Relaxed crystal structures

K2Cd3Br8 (R-3m), relaxed in r2SCAN+rVV10:
{"group": "R-3m", "cell": {"a": 8.097, "c": 22.551}, "sites": [["K", "6c", 0, 0, 0.3383], ["Cd", "9d", 0.5, 0, 0.5], ["Br", "6c", 0, 0, 0.0959], ["Br", "18h", 0.1612, 0.8388, 0.2348]]}

KLiBr2 (R-3m), relaxed in r2SCAN+rVV10:
{"group": "R-3m", "cell": {"a": 4.172, "c": 21.475}, "sites": [["Li", "3a", 0, 0, 0], ["K", "3b", 0, 0, 0.5], ["Br", "6c", 0, 0, 0.2644]]}

K4HBr3 (Pm-3m), relaxed in r2SCAN+rVV10:
{"group": "Pm-3m", "cell": {"a": 6.442}, "sites": [["H", "1a", 0, 0, 0], ["Br", "3c", 0, 0.5, 0.5], ["K", "3d", 0.5, 0, 0], ["K", "1b", 0.5, 0.5, 0.5]]}

K3HBr2 (P-3m1), relaxed in r2SCAN+rVV10:
{"group": "P-3m1", "cell": {"a": 4.429, "c": 10.946}, "sites": [["H", "1a", 0, 0, 0], ["K", "2d", "1/3", "2/3", 0.1385], ["K", "1b", 0, 0, 0.5], ["Br", "2d", "1/3", "2/3", 0.6806]]}

K4Br3Cl (Pm-3m), relaxed in r2SCAN+rVV10:
{"group": "Pm-3m", "cell": {"a": 6.471}, "sites": [["Cl", "1a", 0, 0, 0], ["Br", "3c", 0, 0.5, 0.5], ["K", "3d", 0.5, 0, 0], ["K", "1b", 0.5, 0.5, 0.5]]}

K3GaBr4 (Pm-3m), relaxed in r2SCAN+rVV10:
{"group": "Pm-3m", "cell": {"a": 6.452}, "sites": [["Ga", "1a", 0, 0, 0], ["K", "3c", 0, 0.5, 0.5], ["Br", "3d", 0.5, 0, 0], ["Br", "1b", 0.5, 0.5, 0.5]]}

KLiBr2 (Fd-3m), relaxed in r2SCAN+rVV10:
{"group": "Fd-3m", "origin": 2, "cell": {"a": 12.022}, "sites": [["Li", "16c", 0, 0, 0], ["K", "16d", 0.5, 0.5, 0.5], ["Br", "32e", 0.2359, 0.2359, 0.2359]]}
